Relaxed structures from a DFT study of gaseous InMe2(NH2); name: amidodimethylindium

They can include metastable forms and fragments. An ion may have rearranged or come apart. Learned potentials proposed many of the starting structures.

The neutral form of InMe2(NH2) (2 C, 8 H, 1 In and 1 N atoms, singlet), relaxed in ωB97X-D3(BJ):
12
pbc="F F F"
In 0.068 0.044 -0.031
C -0.111 -1.96 -0.768
H -1.078 -2.112 -1.251
H 0.679 -2.176 -1.489
H -0.034 -2.674 0.054
C -1.247 1.172 1.23
H -0.932 2.215 1.279
H -1.243 0.761 2.243
H -2.273 1.131 0.86
N 1.735 1.022 -0.614
H 2.462 0.621 -1.183
H 1.976 1.957 -0.33

The cation of InMe2(NH2) (2 C, 8 H, 1 In and 1 N atoms, charge +1, doublet), relaxed in ωB97X-D3(BJ):
12
pbc="F F F"
In -0.431 -0.193 0.061
C -0.098 -1.988 -0.963
H -0.993 -2.608 -0.952
H 0.174 -1.77 -1.997
H 0.721 -2.53 -0.487
C -1.309 1.357 1.157
H -1.295 2.274 0.565
H -0.742 1.519 2.075
H -2.339 1.112 1.412
N 1.74 0.78 -0.24
H 2.522 0.361 -0.751
H 2.051 1.687 0.119

The anion of InMe2(NH2) (2 C, 8 H, 1 In and 1 N atoms, charge -1, doublet), relaxed in ωB97X-D3(BJ):
12
pbc="F F F"
In 0.557 -0.157 0.479
C -0.155 -1.872 -0.739
H -0.818 -1.499 -1.53
H 0.681 -2.398 -1.211
H -0.712 -2.591 -0.13
C -1.122 1.015 1.339
H -0.756 1.893 1.881
H -1.718 0.41 2.03
H -1.772 1.359 0.526
N 1.545 1.162 -0.897
H 2.343 0.707 -1.33
H 1.929 1.972 -0.417
